Relaxed point defects in Mg4Te3S (Pmm2)

Each is one defect in a periodic cell, named by the atoms that it adds and removes. Nearby atoms may have rearranged, and its site needn't be the most stable one. Unless it was free, the lattice is the bulk crystal's, which may come from another functional.

Li in place of one Mg atom (LiMg23S6Te18, charge +1), relaxed in r2SCAN+rVV10:
48
Lattice="0 8.8913 -6.1707 0 8.8913 6.1707 13.2403 0 0" pbc="T T T"
Te 10.806 8.661 -4.679
Te 1.804 8.833 -4.354
Te 6.56 9.003 -4.447
Mg 11.096 11.111 -3.417
Li 2.686 11.783 -3.284
Mg 6.644 6.506 -3.167
Mg 10.882 6.371 -3.08
Mg 6.75 11.44 -3.024
Mg 2.221 6.329 -2.941
Te 0.502 10.491 -2.437
Te 13.22 15.202 -1.551
Te 8.809 2.374 -1.468
Te 4.375 2.478 -1.452
Te 13.143 6.339 -1.501
Te 4.474 6.682 -1.482
Te 9.085 11.216 -1.501
Te 8.772 15.391 -1.53
Te 13.231 2.257 -1.411
Te 8.754 6.547 -1.391
Te 4.524 11.369 -1.442
Te 4.295 15.643 -1.295
Mg 0.085 8.72 -0.167
Mg 8.847 8.913 0.009
Mg 4.488 9.037 -0.032
Mg 4.378 0.243 0.107
Mg 4.465 4.604 0.343
Mg 8.834 13.316 0.31
Mg 0.065 4.365 0.433
Mg 8.797 4.442 0.402
Mg 4.46 13.406 0.367
Mg 13.232 13.718 0.735
S 2.283 4.686 1.482
S 11.048 4.37 1.565
Te 11.148 8.866 1.569
Te 2.215 8.971 1.567
S 2.221 13.338 1.644
S 11.01 13.266 1.627
S 6.66 13.384 1.589
S 6.61 4.518 1.655
Te 6.644 8.949 1.689
Mg 10.975 6.398 2.964
Mg 2.248 6.564 3
Mg 6.501 6.527 3.098
Mg 11.038 11.243 3.069
Mg 2.166 11.306 3.066
Mg 6.606 11.388 3.051
Mg 12.975 8.715 5.989
Mg 8.595 8.868 6.027

Li in place of one Mg atom (LiMg23S6Te18, charge +3), loosely relaxed in r2SCAN+rVV10:
48
Lattice="0 8.8913 -6.1707 0 8.8913 6.1707 13.2403 0 0" pbc="T T T"
Te 0.599 9.699 -5.324
Te 11.238 9 -4.507
Te 6.689 8.896 -4.406
Mg 6.739 6.362 -3.163
Mg 11.17 6.352 -3.142
Mg 6.641 11.411 -3.102
Mg 1.992 11.605 -3.099
Mg 11.01 11.434 -3.015
Mg 2.403 5.806 -2.766
Te 0.132 6.621 -1.552
Te 4.307 11.178 -1.644
Te 8.965 6.614 -1.532
Te 8.905 2.36 -1.436
Te 0.068 2.454 -1.362
Te 4.602 6.552 -1.442
Te 8.809 11.22 -1.413
Te 13.189 11.192 -1.374
Te 4.46 15.326 -1.404
Te 0.018 15.452 -1.388
Te 8.957 15.481 -1.374
Te 4.424 2.402 -1.332
Mg 4.485 8.931 -0.057
Mg 8.748 0.054 0.009
Mg 0.056 8.873 0.077
Mg 8.847 8.884 0.065
Mg 8.885 4.528 0.322
Mg 4.482 13.171 0.343
Mg 0.039 4.655 0.425
Mg 0.074 13.34 0.356
Mg 8.876 13.311 0.391
Mg 4.522 4.545 0.49
S 11.077 4.384 1.545
S 6.743 4.499 1.624
S 2.237 4.585 1.574
Te 2.303 8.788 1.624
S 2.273 13.116 1.621
S 6.666 13.264 1.591
S 11.122 13.28 1.603
Te 6.626 8.899 1.712
Te 11.09 8.761 1.758
Mg 10.963 11.267 2.926
Mg 2.349 11.096 3.027
Mg 11.143 6.223 3.091
Mg 2.204 6.49 3.149
Mg 6.712 6.465 3.101
Mg 6.648 11.323 3.093
Li 11.463 8.63 4.755
Mg 5.004 8.842 5.801

Li in place of one Mg atom (LiMg23S6Te18, charge +2, atomic moments summing to 0.6 μB), loosely relaxed in r2SCAN+rVV10:
48
Lattice="0 8.8913 -6.1707 0 8.8913 6.1707 13.2403 0 0" pbc="T T T"
Mg 8.717 8.88 -6.084
Te 1.446 9.53 -5.263
Te 11.218 8.876 -4.59
Te 6.477 8.922 -4.501
Mg 6.675 6.427 -3.201
Mg 11.063 6.416 -3.204
Mg 2.119 11.503 -3.215
Mg 11.065 11.286 -3.131
Mg 6.641 11.375 -3.118
Mg 2.293 5.786 -2.731
Te 4.349 11.241 -1.587
Te 0.002 6.511 -1.507
Te 4.52 6.607 -1.481
Te 8.88 6.561 -1.525
Te 0.019 11.212 -1.47
Te 8.858 11.192 -1.479
Te 8.955 2.32 -1.394
Te 4.487 2.477 -1.417
Te 4.413 15.428 -1.376
Te 0.008 15.509 -1.371
Te 8.898 15.477 -1.419
Te 0.292 2.196 -1.136
Mg 0.087 8.877 -0.022
Mg 8.874 8.862 0.008
Mg 4.488 8.966 -0.042
Mg 0.032 13.339 0.306
Mg 8.837 13.314 0.31
Mg 8.863 4.512 0.361
Mg 4.505 4.579 0.445
Mg 4.452 13.254 0.354
Mg 0.03 4.542 0.456
S 11.058 4.387 1.584
S 6.697 4.515 1.647
S 2.252 4.607 1.577
Te 2.288 8.809 1.618
S 2.223 13.154 1.601
S 6.663 13.283 1.584
S 11.07 13.289 1.56
Te 11.132 8.773 1.704
Te 6.666 8.911 1.67
Mg 10.832 11.258 2.807
Mg 2.347 11.142 3.016
Mg 11.132 6.26 3.122
Mg 6.647 6.51 3.117
Mg 6.716 11.317 3.079
Mg 2.185 6.485 3.15
Li 11.664 8.864 4.935
Mg 4.33 8.956 6.049

Li in place of one Mg atom (LiMg47S12Te36, charge -1), relaxed in r2SCAN+rVV10:
96
Lattice="0 8.8913 -12.3415 0 -8.8913 -12.3415 -13.2403 8.8913 0" pbc="T T T"
S -6.649 4.445 -23.107
Mg -6.618 2.437 -21.663
Mg -2.22 2.476 -21.701
Mg -11.042 6.465 -21.672
Mg -6.62 6.453 -21.664
Te -0.002 -2.355 -19.994
Te -4.415 2.343 -19.996
Te -0.002 2.35 -20.024
Te -8.832 6.534 -20.003
Mg -4.407 -0.005 -18.56
Mg -0.003 0.012 -18.566
Mg -8.834 8.889 -18.561
Mg -0.001 -4.446 -18.155
Mg -8.835 4.445 -18.165
Mg -4.409 4.444 -18.181
Mg -0.001 4.443 -18.2
Te -6.622 -0.001 -16.9
Te -2.207 -0.005 -16.89
S -11.032 4.444 -16.929
S -6.616 4.445 -16.94
S -2.201 4.446 -16.937
Te -11.036 8.885 -16.894
Te -6.622 8.89 -16.9
Mg -2.16 -2.443 -15.458
Mg -11.081 2.442 -15.458
Mg -6.621 2.432 -15.5
Mg -2.197 2.43 -15.5
Mg -11.083 6.448 -15.46
Mg -6.62 6.457 -15.498
Mg -2.198 6.462 -15.5
Mg -11.044 11.319 -15.5
Te 0 -6.462 -13.792
Te -4.423 -2.356 -13.841
Te -0.001 -2.429 -13.791
Te -4.409 2.346 -13.836
Te 0 2.341 -13.823
Te -8.819 2.355 -13.841
Te -8.821 6.537 -13.842
Te -4.409 6.542 -13.833
Te -0.001 6.549 -13.823
Te -8.833 11.239 -13.833
Mg 0 -0.066 -12.433
Mg -8.837 0.01 -12.391
Mg -4.405 -0.013 -12.39
Mg -8.837 8.878 -12.389
Mg -4.406 8.903 -12.39
Mg -4.429 -4.447 -11.992
Mg -8.814 4.446 -11.991
Mg -4.4 4.443 -12.009
Mg -0.001 4.445 -12.012
Mg -8.843 13.337 -12.01
Li -13.239 4.446 -11.889
S -2.295 -4.446 -10.764
S -10.948 4.444 -10.763
S -6.594 4.445 -10.765
S -2.201 4.444 -10.763
S -11.041 13.336 -10.763
Te -11.043 0 -10.726
Te -6.621 -0.001 -10.722
Te -2.198 -0.002 -10.725
Te -11.043 8.885 -10.725
Te -6.621 8.891 -10.721
Te -2.199 8.894 -10.726
Mg -2.22 -2.477 -9.359
Mg -11.023 2.473 -9.36
Mg -11.023 6.412 -9.357
Mg -6.623 2.437 -9.322
Mg -2.2 2.424 -9.33
Mg -6.624 6.453 -9.322
Mg -2.2 6.466 -9.333
Mg -11.042 11.314 -9.333
Te -0.002 -2.354 -7.68
Te -4.416 -2.348 -7.655
Te -8.828 2.347 -7.655
Te -4.41 2.355 -7.661
Te 0 2.353 -7.652
Te -8.828 6.546 -7.653
Te -4.409 6.533 -7.664
Te -8.833 11.248 -7.664
Mg -4.408 0.001 -6.219
Mg 0 -0.014 -6.224
Mg -8.835 8.895 -6.219
Mg -8.834 4.445 -5.839
Mg -4.407 4.445 -5.823
Te -2.207 0.005 -4.552
S -11.042 4.443 -4.596
S -6.626 4.444 -4.599
S -2.209 4.446 -4.587
Te -11.036 8.895 -4.549
Mg -6.622 2.432 -3.157
Mg -11.045 6.459 -3.16
Mg -6.621 6.457 -3.159
Mg -2.158 2.443 -3.118
Te -4.421 2.353 -1.501
Te -8.833 6.542 -1.496
Mg -0.001 0.066 -0.093

Sb in place of one Te atom (Mg24S6SbTe17, charge +1, atomic moments summing to 0.9 μB), relaxed in r2SCAN+rVV10:
48
Lattice="0 8.8913 -6.1707 0 8.8913 6.1707 13.2403 0 0" pbc="T T T"
Te 6.605 8.894 -4.497
Te 11.042 8.89 -4.501
Sb 2.207 8.907 -4.377
Mg 2.205 6.271 -3.182
Mg 6.635 6.416 -3.161
Mg 11.016 6.413 -3.161
Mg 6.632 11.372 -3.161
Mg 11.021 11.368 -3.164
Mg 2.209 11.521 -3.165
Te 0.025 2.373 -1.453
Te 4.39 2.383 -1.457
Te 8.826 2.351 -1.461
Te 8.826 6.543 -1.49
Te 0.006 6.551 -1.54
Te 4.406 6.56 -1.54
Te 0.002 11.224 -1.535
Te 4.412 11.23 -1.532
Te 8.828 11.241 -1.5
Te 0.022 15.397 -1.459
Te 4.398 15.403 -1.459
Te 8.831 15.428 -1.455
Mg 4.424 8.893 -0.062
Mg 13.232 8.887 -0.065
Mg 8.829 8.894 -0.049
Mg 4.427 4.508 0.343
Mg 8.828 4.468 0.344
Mg 13.23 4.501 0.345
Mg 4.431 13.282 0.345
Mg 8.828 13.309 0.346
Mg 13.224 13.275 0.343
S 2.209 4.563 1.535
S 2.206 13.224 1.529
S 6.62 4.484 1.576
S 11.037 4.481 1.575
Te 2.207 8.892 1.59
Te 6.615 8.892 1.621
Te 11.043 8.889 1.621
S 6.621 13.302 1.58
S 11.035 13.297 1.581
Mg 2.21 6.517 3.02
Mg 6.633 6.476 3.036
Mg 11.03 6.474 3.036
Mg 2.206 11.27 3.016
Mg 6.624 11.307 3.036
Mg 11.029 11.303 3.039
Mg 4.58 8.89 6.017
Mg 13.073 8.881 6.022
Mg 8.822 8.891 6.135

Sb in place of one Te atom (Mg24S6SbTe17, charge +3), relaxed in r2SCAN+rVV10:
48
Lattice="0 8.8913 -6.1707 0 8.8913 6.1707 13.2403 0 0" pbc="T T T"
Te 11.177 8.734 -4.386
Te 2.05 8.763 -4.377
Te 6.614 9.02 -4.418
Mg 2.544 11.478 -3.529
Mg 10.718 11.476 -3.55
Mg 6.619 6.463 -3.246
Mg 2.306 6.215 -2.956
Mg 10.93 6.195 -2.95
Mg 6.628 11.472 -3.027
Sb 13.222 9.985 -2.772
Te 0.001 15.102 -1.553
Te 0 6.193 -1.515
Te 4.52 6.656 -1.486
Te 8.717 6.657 -1.488
Te 4.306 11.288 -1.488
Te 8.959 11.284 -1.501
Te 13.238 2.181 -1.376
Te 4.381 2.487 -1.438
Te 8.852 2.483 -1.429
Te 4.345 15.534 -1.355
Te 8.894 15.534 -1.349
Mg 13.238 8.549 -0.148
Mg 4.45 8.953 0.005
Mg 8.802 8.953 0.002
Mg 4.536 4.622 0.342
Mg 8.7 4.624 0.341
Mg 0.003 4.289 0.441
Mg 8.832 13.344 0.357
Mg 4.41 13.352 0.362
Mg 13.239 13.616 0.732
S 2.278 4.615 1.469
S 10.963 4.621 1.457
Te 2.151 8.92 1.537
Te 11.092 8.908 1.545
S 6.622 13.335 1.541
S 2.227 13.248 1.627
S 11.012 13.234 1.627
S 6.619 4.581 1.719
Te 6.627 8.98 1.702
Mg 2.252 6.544 3.003
Mg 10.985 6.533 3.008
Mg 2.167 11.241 3.078
Mg 11.066 11.23 3.082
Mg 6.62 11.403 3.076
Mg 6.621 6.59 3.167
Mg 13.237 8.626 5.943
Mg 4.647 9.044 6.045
Mg 8.604 9.041 6.064

Sb in place of one Te atom (Mg24S6SbTe17, charge +2, atomic moments summing to 0.5 μB), loosely relaxed in r2SCAN+rVV10:
48
Lattice="0 8.8913 -6.1707 0 8.8913 6.1707 13.2403 0 0" pbc="T T T"
Te 2.263 8.754 -4.562
Te 6.67 8.976 -4.464
Te 11.318 8.902 -4.291
Mg 2.342 11.333 -3.449
Mg 10.718 11.642 -3.292
Mg 6.597 6.478 -3.182
Mg 2.274 6.346 -3.08
Mg 6.542 11.429 -3.104
Mg 11.024 6.319 -3.013
Sb 13.035 10.318 -2.381
Te 4.426 2.386 -1.458
Te 8.854 2.413 -1.462
Te 0.041 6.287 -1.491
Te 4.455 6.581 -1.475
Te 8.78 6.607 -1.522
Te 4.263 11.273 -1.501
Te 0.002 15.159 -1.549
Te 4.415 15.464 -1.456
Te 0 2.187 -1.445
Te 8.773 11.315 -1.444
Te 8.898 15.544 -1.374
Mg 13.222 8.614 -0.066
Mg 8.798 0.129 0.005
Mg 4.411 8.921 -0.044
Mg 8.794 8.921 -0.046
Mg 4.482 4.509 0.329
Mg 8.726 4.551 0.293
Mg 4.422 13.353 0.342
Mg 13.238 4.29 0.374
Mg 8.794 13.396 0.387
Mg 0.008 13.559 0.656
S 2.247 4.486 1.499
S 10.955 4.612 1.451
S 6.623 4.533 1.637
Te 2.169 8.887 1.587
Te 6.611 8.949 1.631
Te 11.035 8.927 1.571
S 2.218 13.262 1.61
S 11.027 13.294 1.609
S 6.603 13.352 1.583
Mg 2.264 6.451 2.981
Mg 10.994 6.532 2.988
Mg 6.624 11.357 3.043
Mg 6.656 6.55 3.08
Mg 2.214 11.259 3.072
Mg 11.053 11.283 3.057
Mg 0.113 8.682 6.022
Mg 4.552 8.931 6.108

Ag in place of one Mg atom (AgMg23S6Te18, charge -1), relaxed in r2SCAN+rVV10:
48
Lattice="0 8.8913 -6.1707 0 8.8913 6.1707 13.2403 0 0" pbc="T T T"
Te 6.618 8.891 -4.563
Te 2.225 8.889 -4.516
Te 11.012 8.891 -4.521
Mg 2.199 6.482 -3.159
Mg 11.036 6.489 -3.158
Mg 2.201 11.293 -3.158
Mg 11.038 11.294 -3.161
Mg 6.617 6.471 -3.144
Mg 6.619 11.311 -3.146
Te 4.406 2.343 -1.5
Te 8.825 2.345 -1.502
Te 13.238 2.358 -1.506
Te 4.414 6.526 -1.473
Te 8.821 6.527 -1.473
Te 13.238 6.535 -1.472
Te 13.238 11.24 -1.474
Te 4.416 11.254 -1.476
Te 8.823 11.255 -1.477
Te 4.409 15.437 -1.495
Te 8.827 15.437 -1.497
Te 13.235 15.416 -1.502
Mg 4.397 8.89 -0.051
Mg 8.84 8.892 -0.051
Mg 0 8.888 -0.043
Mg 4.406 4.424 0.342
Mg 8.829 4.424 0.341
Mg 13.238 4.404 0.317
Mg 4.404 13.355 0.343
Mg 8.826 13.356 0.341
Mg 13.229 13.37 0.318
S 2.213 4.425 1.576
S 6.618 4.435 1.584
S 11.024 4.426 1.574
Te 2.209 8.886 1.627
Te 6.619 8.892 1.61
Te 11.029 8.892 1.626
S 6.616 13.348 1.584
S 2.21 13.353 1.574
S 11.021 13.355 1.576
Mg 2.17 6.431 3.029
Mg 11.065 6.437 3.023
Mg 6.617 6.456 3.019
Mg 2.169 11.343 3.022
Mg 6.615 11.327 3.018
Mg 11.065 11.345 3.025
Ag 0.001 8.887 6.125
Mg 4.369 8.892 6.147
Mg 8.865 8.892 6.145

Ag in place of one Mg atom (AgMg23S6Te18, charge +1, atomic moments summing to 1.2 μB), loosely relaxed in r2SCAN+rVV10:
48
Lattice="0 8.8913 -6.1707 0 8.8913 6.1707 13.2403 0 0" pbc="T T T"
Te 2.217 8.843 -4.581
Te 11.017 8.968 -4.579
Te 6.616 8.894 -4.536
Mg 2.202 6.356 -3.18
Mg 6.622 6.426 -3.18
Mg 11.053 6.441 -3.218
Mg 2.184 11.349 -3.203
Mg 6.614 11.36 -3.18
Mg 11.031 11.436 -3.161
Te 4.407 2.356 -1.465
Te 8.802 2.408 -1.474
Te 13.238 6.543 -1.542
Te 4.409 6.553 -1.526
Te 8.852 6.586 -1.544
Te -0.001 11.215 -1.534
Te 4.39 11.192 -1.538
Te 8.821 11.233 -1.519
Te 4.434 15.368 -1.461
Te 8.831 15.425 -1.451
Te 0.038 15.354 -1.368
Te 13.2 2.413 -1.335
Mg 13.236 8.879 -0.062
Mg 4.4 8.877 -0.034
Mg 8.83 8.902 -0.038
Mg 4.411 4.477 0.336
Mg 8.837 4.523 0.338
Mg 4.396 13.252 0.346
Mg 8.824 13.301 0.346
Mg 13.228 4.557 0.407
Mg 0.005 13.221 0.383
S 2.208 4.485 1.578
S 6.625 4.477 1.556
S 11.027 4.557 1.604
Te 2.182 8.86 1.64
Te 6.618 8.885 1.627
Te 11.05 8.919 1.638
S 2.2 13.224 1.603
S 6.61 13.306 1.561
S 11.036 13.294 1.579
Mg 6.634 6.456 3.025
Mg 6.603 11.32 3.016
Mg 2.222 6.453 3.063
Mg 11.056 6.535 3.089
Mg 2.173 11.246 3.091
Mg 11.023 11.323 3.065
Mg 4.465 8.862 6.054
Mg 8.77 8.922 6.058
Ag 13.232 8.868 6.077

Ag in place of one Mg atom (AgMg23S6Te18, charge +3), loosely relaxed in r2SCAN+rVV10:
48
Lattice="0 8.8913 -6.1707 0 8.8913 6.1707 13.2403 0 0" pbc="T T T"
Te 12.626 8.844 -5.138
Te 6.217 8.892 -4.531
Te 2.073 8.893 -4.387
Mg 11.075 6.219 -3.058
Mg 6.56 6.487 -3.121
Mg 6.556 11.298 -3.128
Mg 2.275 6.387 -2.992
Mg 2.27 11.409 -2.999
Mg 11.064 11.599 -3.004
Te 0.036 2.697 -1.636
Te 8.833 6.61 -1.554
Te 0.027 15.07 -1.636
Te 4.463 2.385 -1.477
Te 8.812 11.164 -1.543
Te 4.459 15.402 -1.482
Te 8.896 2.338 -1.365
Te 0.005 6.543 -1.435
Te 0.02 11.244 -1.417
Te 8.892 15.442 -1.364
Te 4.423 6.626 -1.308
Te 4.419 11.159 -1.318
Mg 8.728 8.883 0.007
Mg 13.154 8.885 0.055
Mg 8.769 4.503 0.322
Mg 4.361 8.895 0.267
Mg 8.762 13.276 0.325
Mg 4.47 4.436 0.372
Mg 4.47 13.35 0.367
Mg 0.001 4.477 0.509
Mg 0.007 13.302 0.522
S 10.983 13.289 1.545
S 2.256 4.344 1.556
S 6.632 4.414 1.615
S 10.986 4.49 1.553
S 6.628 13.373 1.617
S 2.265 13.456 1.559
Te 10.951 8.894 1.675
Te 6.631 8.894 1.824
Te 1.938 8.898 2.013
Mg 2.327 6.272 3.013
Mg 10.959 6.475 2.996
Mg 10.968 11.316 3.002
Mg 2.332 11.527 3.015
Mg 6.71 6.364 3.072
Mg 6.713 11.422 3.073
Ag 0.25 8.881 4.567
Mg 7.763 8.891 5.564
Mg 4.1 8.891 5.979

Ag in place of one Mg atom (AgMg23S6Te18, atomic moments summing to 0.6 μB), relaxed in r2SCAN+rVV10:
48
Lattice="0 8.8913 -6.1707 0 8.8913 6.1707 13.2403 0 0" pbc="T T T"
Te 6.616 8.894 -4.596
Te 2.161 8.862 -4.473
Te 11.076 8.929 -4.482
Mg 11.056 6.445 -3.154
Mg 6.617 6.461 -3.182
Mg 2.175 11.347 -3.151
Mg 6.614 11.326 -3.182
Mg 2.197 6.405 -3.121
Mg 11.034 11.384 -3.127
Te 4.384 2.35 -1.489
Te 8.823 2.372 -1.497
Te 13.2 2.366 -1.493
Te 4.427 6.543 -1.494
Te 13.235 6.532 -1.469
Te 8.826 6.554 -1.517
Te 4.407 11.233 -1.517
Te 8.805 11.243 -1.499
Te 13.233 11.257 -1.472
Te 0.027 15.426 -1.491
Te 4.399 15.415 -1.491
Te 8.843 15.436 -1.488
Mg 4.406 8.895 -0.053
Mg 8.824 8.893 -0.054
Mg 13.234 8.895 -0.051
Mg 4.41 4.445 0.334
Mg 13.222 4.428 0.333
Mg 8.825 4.465 0.332
Mg 4.403 13.32 0.333
Mg 8.818 13.339 0.332
Mg 0.008 13.363 0.332
S 2.203 4.436 1.554
S 6.619 4.46 1.571
S 11.019 4.47 1.575
Te 2.203 8.887 1.611
Te 6.616 8.892 1.617
Te 11.025 8.905 1.613
S 2.208 13.321 1.577
S 6.609 13.327 1.57
S 11.026 13.355 1.553
Mg 2.192 6.443 2.995
Mg 6.621 6.464 3.026
Mg 11.067 6.477 3.02
Mg 2.161 11.313 3.02
Mg 6.602 11.321 3.022
Mg 11.033 11.35 2.994
Ag 0.004 8.896 6.1
Mg 4.343 8.881 6.102
Mg 8.888 8.907 6.1

Ag in place of one Mg atom (AgMg23S6Te18, charge +2, atomic moments summing to 0.6 μB), relaxed in r2SCAN+rVV10:
48
Lattice="0 8.8913 -6.1707 0 8.8913 6.1707 13.2403 0 0" pbc="T T T"
Te 11.019 8.912 -4.755
Te 2.256 8.887 -4.749
Te 6.635 8.893 -4.476
Mg 2.221 6.405 -3.272
Mg 11.063 6.422 -3.277
Mg 2.203 11.364 -3.266
Mg 11.051 11.38 -3.265
Mg 6.642 6.392 -3.185
Mg 6.627 11.393 -3.185
Te 0.023 6.585 -1.601
Te 4.4 6.591 -1.565
Te 8.887 6.591 -1.566
Te 0.006 11.188 -1.589
Te 4.386 11.187 -1.564
Te 8.868 11.194 -1.567
Te 4.462 2.408 -1.44
Te 8.795 2.413 -1.449
Te 4.47 15.369 -1.436
Te 8.804 15.374 -1.434
Te 0.023 15.275 -1.254
Te 0.002 2.506 -1.237
Mg 0.019 8.886 -0.037
Mg 4.399 8.89 -0.031
Mg 8.868 8.892 -0.038
Mg 4.41 4.546 0.343
Mg 8.851 4.549 0.34
Mg 4.416 13.229 0.341
Mg 8.856 13.233 0.344
Mg 0.016 13.098 0.447
Mg 0.01 4.688 0.46
S 6.632 4.494 1.535
S 6.635 13.29 1.536
S 2.217 4.563 1.61
S 11.044 4.575 1.609
Te 6.638 8.889 1.618
S 2.22 13.21 1.608
S 11.053 13.219 1.608
Te 2.189 8.892 1.701
Te 11.084 8.892 1.689
Mg 6.635 6.455 3.001
Mg 6.626 11.326 2.995
Mg 2.238 6.497 3.136
Mg 11.039 6.504 3.141
Mg 2.221 11.285 3.145
Mg 11.033 11.282 3.131
Ag 0.021 8.887 5.933
Mg 4.582 8.888 6.006
Mg 8.683 8.896 6.003

Ag in place of one Mg atom (AgMg23S6Te18, charge -3), relaxed in r2SCAN+rVV10:
48
Lattice="0 8.8913 -6.1707 0 8.8913 6.1707 13.2403 0 0" pbc="T T T"
Mg 8.847 8.708 -6.039
Te 2.216 8.966 -4.65
Te 6.53 8.834 -4.519
Te 11.15 8.818 -4.519
Mg 11.03 11.324 -3.275
Mg 2.183 6.552 -3.175
Mg 6.651 11.305 -3.224
Mg 2.218 11.351 -3.158
Mg 6.57 6.435 -3.095
Mg 11.153 6.433 -3.058
Te 4.612 2.41 -1.647
Te 8.846 11.182 -1.608
Te 8.835 6.53 -1.474
Te 4.444 11.261 -1.484
Te 13.228 11.27 -1.506
Te 0.071 15.452 -1.524
Te 4.346 15.476 -1.517
Te 0.089 6.576 -1.412
Te 4.369 6.599 -1.441
Te 8.825 15.239 -1.307
Te 8.823 2.235 -1.101
Mg 4.442 8.935 0.019
Mg 13.221 8.919 -0.022
Mg 8.838 8.953 0.029
Ag 0.012 4.316 0.325
Mg 4.436 4.407 0.294
Mg 0.085 13.384 0.336
Mg 4.341 13.4 0.341
Mg 8.833 4.468 0.456
Mg 8.854 12.919 0.671
S 6.442 13.467 1.549
S 2.333 4.411 1.579
S 6.584 4.484 1.616
S 10.985 4.498 1.643
Te 2.211 8.991 1.633
S 2.214 13.375 1.624
S 11.233 13.47 1.559
Te 6.626 8.805 1.688
Te 11.043 8.804 1.673
Mg 7.262 11.401 2.739
Mg 10.489 11.396 2.782
Mg 2.204 6.465 2.874
Mg 6.653 6.419 3.143
Mg 10.999 6.407 3.123
Mg 2.179 11.395 3.16
Te 13.026 11.254 4.489
Mg 4.435 8.994 6.012
Mg 13.231 8.994 5.988

P in place of one S atom (Mg24PS5Te18, charge +1), relaxed in r2SCAN+rVV10:
48
Lattice="0 8.8913 -6.1707 0 8.8913 6.1707 13.2403 0 0" pbc="T T T"
Te 2.231 8.589 -4.604
Te 6.606 8.91 -4.572
Te 10.999 9.016 -4.433
Mg 6.601 6.481 -3.207
Mg 2.646 10.866 -3.24
Mg 10.91 11.484 -3.169
Mg 2.172 6.24 -3.095
Mg 11.062 6.51 -3.141
Mg 6.7 11.258 -3.079
Te 0.134 11.704 -1.848
Te 4.386 15.315 -1.565
Te 8.809 2.375 -1.531
Te 13.214 2.435 -1.502
Te 4.409 6.493 -1.483
Te 8.804 6.565 -1.55
Te 8.84 15.507 -1.454
Te 0.007 6.512 -1.424
Te 8.857 11.306 -1.392
Te 13.064 15.682 -1.362
Te 4.545 11.102 -1.349
Mg 0.187 8.981 -0.243
Mg 5.155 4.313 -0.092
Mg 8.903 8.894 -0.089
Mg 4.445 17.627 -0.099
Mg 8.851 0.063 -0.021
Mg 13.186 0.202 0.076
Mg 4.507 8.764 0.094
Mg 8.846 4.487 0.266
Mg 4.402 13.307 0.336
Mg 13.223 13.535 0.346
Mg 8.827 13.429 0.379
Mg 12.983 4.391 0.455
Te 11.2 9.052 1.436
S 2.181 13.235 1.534
S 10.845 4.603 1.623
Te 2.209 8.772 1.618
Te 6.754 8.805 1.645
S 6.596 13.336 1.578
S 11.05 13.406 1.574
S 6.778 4.382 1.651
P 1.401 4.005 2.359
Mg 6.625 11.269 2.938
Mg 11.003 6.665 2.973
Mg 2.134 11.23 2.959
Mg 11.029 11.383 2.979
Mg 6.661 6.419 3.062
Mg 1.993 6.358 3.209
Te 4.377 11.088 4.605

P in place of one S atom (Mg24PS5Te18, charge +3, atomic moments summing to 1.1 μB), loosely relaxed in r2SCAN+rVV10:
48
Lattice="0 8.8913 -6.1707 0 8.8913 6.1707 13.2403 0 0" pbc="T T T"
Mg 0.114 8.87 -5.97
Te 11.014 9.058 -4.572
Te 2.404 8.606 -4.484
Te 6.639 8.834 -4.469
Mg 10.952 6.579 -3.276
Mg 2.284 11.019 -3.166
Mg 6.534 6.365 -3.109
Mg 6.643 11.281 -3.096
Mg 10.936 11.456 -3.147
Mg 2.211 6.261 -3.032
Te 13.135 6.693 -1.58
Te 0.015 11.416 -1.65
Te 4.319 15.22 -1.645
Te 8.938 2.428 -1.483
Te 8.812 6.584 -1.533
Te 4.416 11.167 -1.481
Te 8.82 11.284 -1.411
Te 8.681 15.523 -1.431
Te 13.137 15.568 -1.434
Te 4.363 6.369 -1.325
Te 0.706 2.727 -0.695
Mg 13.211 9.067 -0.206
Mg 8.879 8.903 -0.062
Mg 4.504 17.517 -0.123
Mg 8.79 0.08 -0.048
Mg 4.452 8.816 -0.04
Mg 4.593 4.163 0.31
Mg 8.731 4.524 0.32
Mg 4.378 13.255 0.345
Mg 0.031 13.391 0.314
Mg 8.76 13.429 0.326
Mg 12.757 4.961 0.461
P 1.921 4.004 1.085
S 11.039 13.444 1.493
S 6.649 4.354 1.611
Te 6.657 8.845 1.601
Te 2.135 8.989 1.551
Te 11.121 8.965 1.618
S 2.187 13.249 1.612
S 6.569 13.324 1.563
S 10.771 4.632 1.711
Mg 10.764 11.419 2.725
Mg 6.758 11.3 2.927
Mg 6.598 6.399 2.957
Mg 2.455 11.301 3.022
Mg 10.864 6.62 3.15
Mg 2.048 6.738 3.094
Te 4.643 10.994 4.665

P in place of one S atom (Mg24PS5Te18, charge +2, atomic moments summing to 0.5 μB), loosely relaxed in r2SCAN+rVV10:
48
Lattice="0 8.8913 -6.1707 0 8.8913 6.1707 13.2403 0 0" pbc="T T T"
Te 2.243 8.597 -4.618
Te 6.6 8.911 -4.583
Te 10.998 8.994 -4.435
Mg 6.616 6.494 -3.204
Mg 2.687 10.84 -3.195
Mg 10.852 11.482 -3.194
Mg 2.208 6.239 -3.103
Mg 11.062 6.495 -3.13
Mg 6.695 11.251 -3.088
Te 0.087 11.67 -1.868
Te 4.392 15.287 -1.583
Te 8.798 2.383 -1.537
Te 13.218 2.427 -1.464
Te 4.427 6.498 -1.481
Te 8.817 6.57 -1.539
Te 0.029 6.5 -1.443
Te 8.84 11.307 -1.384
Te 8.861 15.512 -1.446
Te 13.015 15.65 -1.39
Te 4.571 11.093 -1.313
Mg 0.198 8.946 -0.242
Mg 5.177 4.311 -0.11
Mg 8.89 8.898 -0.085
Mg 8.847 0.078 -0.028
Mg 13.197 0.177 0.082
Mg 4.53 8.744 0.118
Mg 8.83 4.485 0.261
Mg 12.947 4.44 0.449
Mg 4.416 13.308 0.352
Mg 8.827 13.428 0.393
Mg 13.225 13.524 0.363
Te 11.221 9.091 1.431
S 2.179 13.237 1.52
S 10.828 4.61 1.619
Te 2.21 8.783 1.623
S 6.603 13.352 1.581
S 11.057 13.409 1.573
S 6.78 4.372 1.651
Te 6.775 8.807 1.674
P 1.357 3.968 2.417
Mg 10.96 6.693 2.909
Mg 6.614 11.286 2.933
Mg 6.678 6.404 3.05
Mg 2.133 11.246 2.964
Mg 11.017 11.411 2.994
Mg 2.013 6.424 3.197
Te 4.37 11.092 4.596
Mg 4.455 8.736 6.038
